Relaxed structures from a DFT study of an O vacancy near the interface of amorphous Al2O3 on amorphous InGaZnO4

They can include metastable forms and reference structures, such as a clean host or a free molecule. Learned potentials proposed many of the starting structures, and made any amorphous part.

A periodic cell (Al52Ga20In20O157Zn20), relaxed in r2SCAN:
269
Lattice="11 0 0 0 11 0 0 0 25.6374" pbc="T T T"
O 7.62 9.505 0.212
O 0.321 9.938 0.216
Ga 8.306 3.775 0.356
In 2.592 3.975 0.528
O 5.71 7.181 0.608
Zn 7.094 0.285 0.824
Zn 3.622 0.564 0.755
Ga 5.714 5.31 1.095
O 8.981 5.363 1.085
In 3.601 7.542 1.104
O 1.424 7.747 1.137
In 9.452 9.121 1.072
O 5.915 3.26 1.187
In 10.972 6.175 1.223
O 3.862 5.41 1.323
O 9.119 2.689 1.621
O 3.358 9.826 1.618
O 3.134 2.241 1.669
Zn 0.021 2.914 1.694
O 0.419 0.984 1.753
Zn 1.478 9.674 1.858
O 0.969 4.503 2.175
O 5.81 0.337 2.369
O 8.746 10.691 2.391
O 9.647 7.58 2.539
Ga 5.78 2.169 2.603
O 6.409 5.585 2.861
Zn 8.448 5.862 2.961
Ga 10.328 0.348 3.085
O 4.314 7.717 3.101
Ga 2.844 2.082 3.467
Zn 8.853 2.932 3.527
O 0.358 9.767 3.47
In 4.261 9.912 3.528
O 1.034 6.751 3.688
O 7.159 2.153 3.827
O 4.588 2.758 3.912
Zn 4.979 4.772 3.992
Ga 1.324 4.91 3.989
Ga 10.721 8.016 3.996
O 2.914 0.422 4.194
O 9.394 4.61 4.239
In 7.349 10.988 4.157
O 1.576 3.04 4.322
Zn 2.862 7.157 4.272
In 6.053 7.369 4.313
O 10.073 1.516 4.474
O 6.02 9.434 4.486
O 3.187 5.231 4.592
O 7.961 6.947 4.987
Zn 1.565 10.248 5.005
O 2.93 8.889 5.097
O 8.766 10.119 5.444
Ga 5.701 2.514 5.527
O 6.173 4.314 5.54
Zn 0.107 2.995 5.639
O 10.677 8.204 5.796
O 6.545 0.968 5.945
O 0.836 4.96 5.908
In 8.31 5.036 5.957
O 5.04 6.863 6.123
In 9.735 0.606 6.49
In 2.777 4.172 6.458
O 4.121 2.457 6.613
In 8.651 8.314 6.589
O 0.813 10.837 6.699
Zn 0.278 6.581 6.757
In 3.865 8.35 6.91
Zn 2.72 0.991 7.001
O 9.692 2.712 7.016
O 1.486 2.589 7.141
O 4.134 10.46 7.288
Zn 5.666 5.445 7.352
O 9.397 6.373 7.383
O 1.758 7.722 7.562
In 6.303 10.91 7.678
O 7.42 4.498 7.796
O 6.981 8.906 7.765
Ga 0.765 9.314 7.779
O 8.371 0.514 8.151
O 4.008 4.584 8.164
In 8.045 2.637 8.524
O 10.048 9.142 8.511
Ga 4.326 2.73 8.591
O 6.011 1.948 8.674
In 0.2 3.101 8.715
Zn 8.536 5.588 8.996
O 4.152 8.384 9.047
O 3.223 1.218 9.059
Ga 3.796 10.292 9.176
O 5.897 6.162 9.259
O 1.885 9.812 9.272
Zn 2.24 7.723 9.545
O 9.461 3.927 9.643
In 6.273 8.201 9.597
O 10.808 1.269 9.664
O 1.709 3.924 9.924
O 5.555 10.477 9.927
Zn 1.522 0.565 9.986
Ga 9.915 8.005 10.001
In 9.23 10.998 10.019
Ga 4.561 5.277 10.145
O 0.424 7.023 10.172
O 8.272 7.141 10.182
O 4.421 3.406 10.48
Zn 6.046 1.431 10.585
O 8.001 1.659 10.623
O 3.095 6.388 10.728
Ga 2.734 2.99 11.214
In 1.071 5.424 11.297
O 9.774 9.393 11.27
O 2.147 1.309 11.64
In 9.312 2.938 11.628
Zn 7.457 6.325 11.829
O 3.318 9.283 11.776
O 5.355 5.895 11.932
Ga 4.192 7.486 11.905
O 5.869 8.463 11.981
O 0.157 3.561 12.123
Zn 5.004 10.287 12.061
O 5.244 1.154 12.295
O 8.121 4.566 12.312
O 10.025 1.075 12.732
O 2.61 4.159 12.693
Ga 0.87 1.101 12.94
Ga 9.796 8.832 13.02
O 8.277 7.682 13.201
Zn 4.225 4.976 13.304
O 0.542 5.666 13.331
Ga 2.287 9.071 13.307
O 0.551 8.241 13.418
O 3.312 7.328 13.501
Al 0.997 3.979 13.667
Ga 6.682 8.448 13.736
Ga 5.881 1.924 13.768
O 5.625 3.75 13.833
Al 7.344 4.118 13.774
O 1.458 10.655 13.911
O 7.759 2.38 14.027
O 6.373 10.203 14.095
O 1.215 2.322 14.201
Al 0.674 6.853 14.547
O 9.489 9.845 14.526
In 9.207 0.94 14.678
O 7.417 5.466 14.932
O 3.105 9.23 15.125
O 5.778 7.564 15.247
O 4.135 5.669 15.307
Al 3.642 7.506 15.308
O 5.341 1.382 15.476
O 10.22 7.106 15.509
O 0.926 4.329 15.559
Al 1.873 10.393 15.649
O 1.995 6.757 15.684
Al 6.219 10.853 15.701
Al 5.81 5.682 15.815
O 3.11 3.314 15.922
Al 8.653 6.379 15.917
Al 9.86 8.853 15.938
Al 1.372 2.53 15.954
Al 2.543 5.025 16.035
O 10.377 2.095 16.096
O 7.864 0.214 16.268
O 8.243 8.123 16.349
O 2.047 0.952 16.4
O 0.416 9.6 16.434
Al 4.602 2.678 16.497
O 5.707 4.072 16.743
O 5.561 9.68 16.816
Al 6.566 8.161 16.933
Al 9.505 3.282 16.984
O 8.876 4.93 16.953
O 3.993 7.625 17.295
O 7.859 2.672 17.362
O 6.699 6.289 17.358
Al 7.199 4.306 17.637
O 2.583 5.19 17.829
O 2.717 10.113 17.75
Al 7.855 0.994 17.851
Al 4.203 9.279 17.856
O 4.227 1.868 18.013
O 1.375 2.619 18.086
Al 2.557 0.988 18.191
Al 0.975 9.519 18.153
Al 2.804 6.845 18.355
O 1.384 7.833 18.533
O 6.43 0.419 18.682
O 10.038 3.322 18.659
Al 1.359 4.3 18.742
O 6.823 8.431 18.714
O 10.263 9.014 18.737
O 9.358 0.729 18.755
O 0.879 0.203 18.903
Al 10.881 1.774 18.933
O 0.125 5.551 18.886
Al 7.257 6.724 19.15
O 7.51 4.681 19.341
O 9.004 6.696 19.288
Al 10.748 7.311 19.282
Al 9.469 4.915 19.378
Al 5.074 1.421 19.55
O 4.59 9.271 19.636
Al 9.522 10.243 19.739
Al 6.401 9.887 19.831
O 3.284 0.796 19.98
O 3.497 6.697 19.982
O 5.982 6.322 20.325
O 2.001 4.21 20.415
O 5.998 2.735 20.469
O 8.012 10.166 20.544
O 0.512 1.912 20.599
Al 1.063 0.161 20.802
Al 6.171 4.564 20.821
Al 4.906 7.709 20.769
O 2.047 9.657 20.831
O 5.563 0.278 20.924
O 0.155 7.352 21.009
Al 3.768 10.33 21.036
O 9.829 4.64 21.069
Al 3.031 5.473 21.153
O 10.472 10.428 21.16
O 6.279 8.708 21.444
Al 1.4 2.999 21.589
O 4.437 4.527 21.67
Al 1.669 8.134 21.805
Al 6.619 1.6 21.857
Al 0.118 5.744 21.941
O 3.685 8.325 21.994
O 1.913 6.296 22.228
Al 7.62 9.591 22.18
O 8.276 2.32 22.278
O 7.207 4.85 22.312
Al 8.855 4.16 22.472
O 1.107 0.397 22.599
O 2.771 2.421 22.56
O 0.587 4.031 22.716
O 3.912 10.892 22.825
Al 10.646 10.24 22.939
O 7.013 0.079 23.026
Al 4.206 3.35 22.978
O 9.098 9.068 23.016
O 5.654 2.367 23.159
O 9.823 5.936 23.163
O 0.776 8.812 23.282
Al 2.549 0.834 23.39
O 5.043 6.459 23.476
Al 4.188 7.939 23.641
Al 6.587 5.778 23.716
Al 9.307 7.463 23.818
Al 5.397 10.838 23.819
Al 8.746 1.725 23.908
O 10.048 0.549 24.195
O 9.358 3.536 24.2
O 7.595 7.178 24.191
O 5.417 9.12 24.255
Al 0.128 3.976 24.392
O 4.112 3.495 24.724
O 2.868 8.066 24.761
O 2.207 0.574 25.043
Al 1.08 8.394 25.038
Al 5.761 2.64 25.065
O 6.718 4.616 25.078
O 7.551 1.959 25.209
O 1.019 5.204 25.243
Al 6.608 8.243 25.23
O 5.242 0.829 25.277
O 10.295 7.685 25.264
O 0.621 2.607 25.371
Al 0.494 0.775 25.544

A periodic cell (Al52Ga20In20O157Zn20, charge +2), relaxed in r2SCAN:
269
Lattice="11 0 0 0 11 0 0 0 25.6374" pbc="T T T"
O 0.305 9.93 0.248
O 7.606 9.492 0.251
Ga 8.31 3.745 0.352
In 2.599 3.968 0.533
O 5.717 7.182 0.646
Zn 3.596 0.558 0.735
Zn 6.995 0.26 0.76
Ga 5.721 5.308 1.098
O 8.994 5.33 1.093
In 3.606 7.531 1.105
In 9.442 9.113 1.09
O 5.917 3.249 1.204
In 10.974 6.16 1.201
O 1.425 7.735 1.154
O 3.869 5.397 1.361
O 9.108 2.666 1.645
O 3.364 9.833 1.638
O 3.134 2.227 1.677
Zn 0.011 2.908 1.68
O 0.426 0.981 1.775
Zn 1.486 9.666 1.853
O 0.953 4.492 2.202
O 5.833 0.319 2.396
O 8.786 10.632 2.489
Ga 5.804 2.151 2.61
O 9.661 7.553 2.553
O 6.423 5.589 2.88
Zn 8.463 5.827 2.944
Ga 10.361 0.338 3.116
O 4.338 7.724 3.11
Ga 2.87 2.065 3.471
Zn 8.866 2.903 3.542
O 0.394 9.752 3.49
In 4.29 9.915 3.527
O 1.067 6.737 3.727
O 7.163 2.134 3.865
O 4.614 2.743 3.923
Zn 4.989 4.756 3.978
Ga 1.347 4.896 3.996
Ga 10.751 8.001 3.986
O 2.954 0.423 4.242
In 7.388 10.974 4.189
O 9.37 4.59 4.262
Zn 2.892 7.152 4.274
In 6.073 7.373 4.304
O 1.632 3.033 4.362
O 10.095 1.489 4.527
O 6.036 9.441 4.524
O 3.21 5.223 4.607
O 7.961 6.962 5.021
Zn 1.593 10.234 5.001
O 2.958 8.882 5.108
Ga 5.748 2.495 5.524
O 6.18 4.309 5.547
O 8.767 10.125 5.542
Zn 0.13 2.944 5.644
O 10.691 8.182 5.785
O 0.846 4.918 5.923
O 6.653 0.998 6.02
In 8.29 5.049 5.954
O 5.069 6.86 6.121
In 2.796 4.113 6.425
In 9.759 0.573 6.587
O 4.163 2.423 6.614
In 8.689 8.297 6.62
Zn 0.297 6.56 6.721
O 0.839 10.813 6.697
In 3.904 8.345 6.902
Zn 2.772 0.96 6.992
O 9.726 2.662 7.058
O 1.516 2.55 7.156
Zn 5.662 5.421 7.342
O 4.186 10.441 7.286
O 9.417 6.341 7.377
O 1.787 7.698 7.539
In 6.364 10.887 7.708
O 7.437 4.478 7.793
O 7.009 8.875 7.78
Ga 0.797 9.284 7.757
O 4.007 4.566 8.134
O 8.415 0.482 8.285
O 10.078 9.086 8.438
In 8.057 2.623 8.532
Ga 4.347 2.724 8.586
O 6.035 1.953 8.695
In 0.223 3.088 8.72
Zn 8.544 5.576 8.991
O 4.173 8.365 9.04
O 3.282 1.181 9.06
O 5.898 6.144 9.246
Ga 3.847 10.267 9.175
O 1.919 9.782 9.251
Zn 2.239 7.706 9.516
O 10.884 1.206 9.557
O 9.473 3.914 9.637
In 6.27 8.183 9.594
O 1.699 3.954 9.911
O 5.636 10.442 9.876
Zn 1.591 0.538 9.973
Ga 9.907 8.023 9.953
Ga 4.556 5.28 10.146
O 8.269 7.152 10.143
In 9.286 0.132 10.216
O 0.405 7.034 10.158
O 4.399 3.415 10.464
Zn 6.035 1.399 10.575
O 7.985 1.725 10.668
O 3.085 6.399 10.707
Ga 2.717 3.017 11.209
O 9.725 9.396 11.234
In 1.068 5.451 11.3
O 2.141 1.333 11.619
In 9.274 3.026 11.667
Zn 7.422 6.381 11.811
O 3.356 9.317 11.778
O 5.331 5.901 11.909
Ga 4.188 7.5 11.886
O 5.896 8.44 11.935
O 0.15 3.564 12.097
Zn 5.031 10.277 12.204
O 5.253 1.158 12.277
O 8.094 4.639 12.291
O 10.01 1.043 12.624
O 2.584 4.186 12.679
Ga 0.861 1.104 12.913
Ga 9.793 8.841 13.004
O 8.275 7.707 13.162
Zn 4.194 5.009 13.315
O 0.489 5.673 13.31
Ga 2.28 9.079 13.291
O 0.538 8.241 13.368
O 3.301 7.332 13.472
Ga 5.88 1.97 13.737
Al 0.969 3.993 13.66
Ga 6.683 8.426 13.743
O 5.618 3.783 13.795
Al 7.329 4.171 13.758
O 7.78 2.423 13.948
O 1.439 10.659 13.883
O 6.294 10.184 14.044
O 1.156 2.328 14.178
Al 0.639 6.862 14.53
O 9.474 9.87 14.492
In 9.201 0.963 14.642
O 7.399 5.508 14.912
O 3.093 9.241 15.087
O 5.759 7.579 15.221
O 4.122 5.685 15.29
Al 3.623 7.518 15.295
O 5.33 1.405 15.426
O 0.911 4.342 15.53
O 10.187 7.131 15.487
O 1.974 6.768 15.646
Al 1.864 10.402 15.637
Al 6.18 10.861 15.663
Al 5.796 5.701 15.812
Al 1.355 2.542 15.937
O 3.094 3.327 15.881
Al 8.627 6.398 15.936
Al 9.836 8.879 15.924
Al 2.525 5.038 16.017
O 10.344 2.108 16.056
O 7.831 0.231 16.209
O 8.214 8.159 16.318
O 2.036 0.968 16.369
O 0.398 9.614 16.405
Al 4.585 2.693 16.471
O 5.696 4.086 16.717
O 5.538 9.693 16.791
O 8.851 4.927 16.932
Al 6.548 8.181 16.932
Al 9.48 3.28 16.975
O 7.834 2.667 17.34
O 6.697 6.312 17.335
O 3.976 7.636 17.272
Al 7.181 4.3 17.631
O 2.699 10.12 17.706
Al 7.836 0.986 17.817
O 2.567 5.2 17.805
Al 4.185 9.291 17.846
O 4.22 1.877 17.981
O 1.351 2.629 18.055
Al 0.955 9.524 18.129
Al 2.544 0.998 18.169
Al 2.793 6.852 18.345
O 1.373 7.841 18.515
O 10.009 3.317 18.648
O 6.417 0.419 18.663
O 9.344 0.718 18.718
Al 1.354 4.304 18.734
O 6.804 8.439 18.706
O 10.245 9.014 18.708
O 0.87 0.205 18.886
Al 10.863 1.774 18.922
O 0.115 5.548 18.88
Al 7.245 6.731 19.147
O 7.49 4.692 19.328
O 8.994 6.699 19.265
Al 10.739 7.314 19.272
Al 9.456 4.917 19.373
Al 5.067 1.437 19.527
O 4.569 9.28 19.626
Al 9.505 10.239 19.719
Al 6.386 9.897 19.825
O 3.281 0.812 19.947
O 3.485 6.696 19.968
O 5.972 6.334 20.328
O 2 4.203 20.403
O 5.984 2.747 20.465
O 7.998 10.169 20.535
O 0.502 1.91 20.583
Al 1.042 0.157 20.791
Al 6.158 4.574 20.825
Al 4.886 7.718 20.758
O 2.051 9.669 20.838
O 5.55 0.292 20.912
O 0.147 7.359 21
Al 3.761 10.364 21.012
O 9.811 4.65 21.066
Al 3.018 5.475 21.146
O 10.457 10.415 21.144
O 6.253 8.723 21.441
Al 1.391 2.995 21.578
O 4.428 4.542 21.683
Al 6.605 1.61 21.849
Al 1.667 8.132 21.803
Al 0.105 5.747 21.934
O 3.666 8.284 22.002
O 1.893 6.286 22.224
Al 7.61 9.592 22.169
O 8.267 2.319 22.279
O 7.198 4.849 22.319
Al 8.849 4.154 22.471
O 1.08 0.402 22.591
O 2.76 2.42 22.563
O 0.567 4.017 22.708
O 3.896 10.888 22.814
Al 10.631 10.233 22.927
O 7.004 0.08 23.024
Al 4.192 3.353 22.98
O 9.084 9.064 23.016
O 5.641 2.366 23.164
O 9.825 5.931 23.175
O 0.767 8.811 23.29
Al 2.527 0.826 23.378
O 5.038 6.447 23.551
Al 4.178 7.929 23.649
Al 6.588 5.769 23.728
Al 9.304 7.461 23.82
Al 5.382 10.831 23.799
Al 8.731 1.708 23.902
O 10.036 0.534 24.206
O 9.349 3.525 24.212
O 7.596 7.169 24.211
O 5.409 9.118 24.264
Al 0.125 3.961 24.385
O 4.107 3.487 24.735
O 2.863 8.072 24.781
O 2.187 0.554 25.035
Al 1.074 8.395 25.042
Al 5.756 2.645 25.064
O 6.718 4.607 25.099
O 7.541 1.951 25.214
Al 6.598 8.233 25.233
O 5.237 0.814 25.28
O 1.028 5.178 25.252
O 10.288 7.681 25.279
O 0.609 2.595 25.382
Al 0.475 0.764 25.545

A periodic cell (Al52Ga20In20O157Zn20, charge +2), relaxed in r2SCAN:
269
Lattice="11 0 0 0 11 0 0 0 25.6374" pbc="T T T"
O 7.605 9.494 0.251
O 0.306 9.932 0.251
Ga 8.314 3.752 0.354
In 2.601 3.971 0.535
Zn 3.597 0.561 0.739
O 5.718 7.185 0.651
Zn 7.003 0.264 0.766
Ga 5.721 5.311 1.101
O 8.993 5.337 1.1
In 3.606 7.533 1.108
In 9.441 9.115 1.088
O 5.914 3.253 1.206
In 10.974 6.164 1.208
O 1.426 7.737 1.16
O 3.869 5.399 1.365
O 9.114 2.672 1.644
O 3.362 9.837 1.643
O 3.133 2.231 1.681
Zn 0.017 2.913 1.681
O 0.429 0.985 1.774
Zn 1.484 9.668 1.859
O 0.954 4.498 2.207
O 5.833 0.324 2.401
O 8.779 10.644 2.475
Ga 5.8 2.157 2.612
O 9.656 7.561 2.558
O 6.421 5.592 2.884
Zn 8.461 5.837 2.95
Ga 10.355 0.343 3.107
O 4.331 7.725 3.114
Ga 2.866 2.069 3.474
Zn 8.863 2.915 3.538
O 0.387 9.759 3.494
In 4.282 9.917 3.534
O 1.056 6.743 3.736
O 7.164 2.144 3.862
O 4.609 2.748 3.926
Zn 4.984 4.76 3.979
Ga 1.345 4.903 4.002
Ga 10.742 8.011 3.994
O 2.949 0.428 4.246
In 7.375 10.976 4.175
O 9.373 4.596 4.268
Zn 2.883 7.157 4.274
In 6.065 7.374 4.308
O 1.631 3.04 4.368
O 10.097 1.499 4.516
O 6.029 9.441 4.526
O 3.207 5.23 4.612
O 7.955 6.962 5.021
Zn 1.587 10.242 5.008
O 2.948 8.885 5.11
Ga 5.743 2.502 5.525
O 6.177 4.315 5.549
O 8.763 10.122 5.515
Zn 0.131 2.96 5.648
O 10.68 8.191 5.795
O 0.848 4.929 5.932
O 6.633 0.992 6.003
In 8.289 5.052 5.959
O 5.064 6.867 6.128
In 2.798 4.119 6.432
In 9.752 0.586 6.544
O 4.165 2.43 6.623
In 8.677 8.303 6.612
Zn 0.292 6.569 6.729
O 0.825 10.819 6.7
In 3.889 8.347 6.905
Zn 2.772 0.97 7
O 9.727 2.672 7.051
O 1.517 2.554 7.159
Zn 5.661 5.427 7.346
O 4.172 10.443 7.286
O 9.411 6.355 7.386
O 1.773 7.714 7.549
In 6.35 10.888 7.694
O 7.437 4.479 7.795
O 7.013 8.88 7.785
Ga 0.788 9.302 7.776
O 4.009 4.571 8.14
O 8.409 0.488 8.23
In 8.061 2.623 8.531
O 10.071 9.121 8.481
Ga 4.354 2.729 8.6
O 6.04 1.953 8.701
In 0.223 3.088 8.723
Zn 8.544 5.572 8.997
O 4.168 8.369 9.041
O 3.286 1.185 9.068
O 5.898 6.15 9.248
Ga 3.846 10.271 9.179
O 1.917 9.791 9.264
Zn 2.239 7.71 9.524
O 10.887 1.212 9.576
O 9.471 3.906 9.64
In 6.269 8.187 9.6
O 1.699 3.953 9.915
O 5.644 10.438 9.859
Zn 1.596 0.546 9.991
Ga 9.908 8.011 9.973
In 9.295 0.071 10.118
Ga 4.558 5.286 10.152
O 0.407 7.026 10.157
O 8.268 7.146 10.151
O 4.4 3.424 10.47
Zn 6.067 1.365 10.575
O 8.018 1.673 10.646
O 3.087 6.405 10.713
Ga 2.721 3.021 11.216
O 9.726 9.394 11.242
In 1.067 5.447 11.307
O 2.15 1.337 11.635
In 9.285 2.982 11.668
Zn 7.433 6.363 11.818
O 3.357 9.322 11.787
O 5.338 5.906 11.914
Ga 4.192 7.504 11.892
O 5.895 8.449 11.938
O 0.15 3.565 12.105
Zn 5.024 10.28 12.238
O 5.267 1.157 12.274
O 8.101 4.612 12.282
O 10.023 1.054 12.668
O 2.586 4.195 12.682
Ga 0.87 1.108 12.932
Ga 9.794 8.847 13.012
O 8.278 7.702 13.164
Zn 4.2 5.011 13.318
O 0.49 5.675 13.316
Ga 2.281 9.079 13.3
O 0.54 8.243 13.373
O 3.305 7.335 13.477
Ga 5.883 1.971 13.74
Al 0.971 3.996 13.668
Ga 6.686 8.423 13.743
O 5.623 3.785 13.797
Al 7.338 4.163 13.757
O 1.447 10.66 13.896
O 7.778 2.416 13.956
O 6.29 10.18 14.05
O 1.181 2.335 14.187
Al 0.643 6.864 14.536
O 9.472 9.864 14.504
In 9.206 0.961 14.658
O 7.408 5.503 14.911
O 3.101 9.242 15.095
O 5.765 7.576 15.224
O 4.126 5.686 15.294
Al 3.629 7.518 15.3
O 5.329 1.403 15.427
O 0.914 4.345 15.538
O 10.193 7.13 15.495
Al 1.873 10.402 15.649
O 1.98 6.77 15.651
Al 6.182 10.86 15.668
Al 5.803 5.696 15.811
Al 1.362 2.546 15.947
O 3.099 3.331 15.892
Al 8.632 6.396 15.938
Al 9.84 8.876 15.934
Al 2.529 5.04 16.023
O 10.354 2.109 16.065
O 7.832 0.23 16.216
O 8.218 8.155 16.326
O 2.042 0.97 16.378
O 0.403 9.614 16.412
Al 4.59 2.692 16.476
O 5.703 4.083 16.717
O 5.543 9.691 16.796
O 8.855 4.927 16.937
Al 6.551 8.178 16.936
Al 9.486 3.281 16.98
O 7.84 2.667 17.345
O 6.7 6.309 17.338
O 3.981 7.636 17.278
Al 7.185 4.3 17.634
O 2.703 10.12 17.711
Al 7.839 0.986 17.824
O 2.571 5.202 17.812
Al 4.19 9.29 17.851
O 4.225 1.877 17.987
O 1.356 2.63 18.063
Al 0.958 9.524 18.136
Al 2.549 0.999 18.176
Al 2.797 6.853 18.351
O 1.377 7.842 18.522
O 6.42 0.419 18.669
O 9.348 0.718 18.723
O 10.013 3.318 18.654
Al 1.358 4.306 18.739
O 6.806 8.438 18.711
O 10.248 9.014 18.713
O 0.874 0.205 18.892
Al 10.867 1.775 18.927
O 0.118 5.549 18.885
Al 7.248 6.729 19.151
O 7.493 4.692 19.333
O 8.996 6.699 19.271
Al 10.742 7.314 19.277
Al 9.459 4.917 19.378
Al 5.071 1.436 19.533
O 4.573 9.281 19.631
Al 9.508 10.239 19.724
Al 6.389 9.896 19.83
O 3.284 0.812 19.953
O 3.488 6.697 19.973
O 5.975 6.333 20.332
O 2.003 4.205 20.409
O 5.986 2.747 20.47
O 8.001 10.168 20.54
O 0.505 1.911 20.588
Al 1.045 0.158 20.796
Al 6.16 4.574 20.828
Al 4.889 7.718 20.763
O 2.054 9.67 20.843
O 5.553 0.292 20.918
O 0.149 7.36 21.005
Al 3.764 10.364 21.017
O 9.813 4.651 21.071
O 10.46 10.415 21.148
Al 3.021 5.477 21.151
O 6.256 8.723 21.446
Al 1.394 2.997 21.583
O 4.431 4.543 21.688
Al 1.669 8.133 21.807
Al 6.607 1.61 21.854
Al 0.108 5.748 21.938
O 3.669 8.286 22.006
O 1.896 6.288 22.229
Al 7.612 9.592 22.174
O 8.269 2.321 22.284
O 7.2 4.849 22.323
Al 8.85 4.155 22.475
O 1.082 0.402 22.596
O 2.762 2.421 22.567
O 0.57 4.019 22.712
O 3.899 10.889 22.819
Al 10.633 10.233 22.931
O 7.007 0.081 23.03
Al 4.195 3.353 22.984
O 9.086 9.066 23.021
O 5.644 2.366 23.169
O 9.828 5.931 23.181
O 0.769 8.812 23.294
Al 2.53 0.827 23.382
O 5.039 6.449 23.557
Al 6.59 5.771 23.731
Al 4.179 7.93 23.652
Al 9.306 7.462 23.823
Al 5.385 10.833 23.805
Al 8.732 1.709 23.907
O 10.038 0.537 24.21
O 9.351 3.527 24.217
O 7.598 7.17 24.214
O 5.409 9.12 24.268
Al 0.127 3.965 24.388
O 4.109 3.489 24.738
O 2.864 8.073 24.785
O 2.189 0.556 25.039
Al 1.075 8.396 25.046
Al 5.758 2.646 25.068
O 6.721 4.61 25.103
O 7.543 1.954 25.219
Al 6.599 8.234 25.236
O 5.239 0.816 25.285
O 1.028 5.182 25.257
O 10.289 7.682 25.283
O 0.614 2.599 25.383
Al 0.478 0.767 25.546
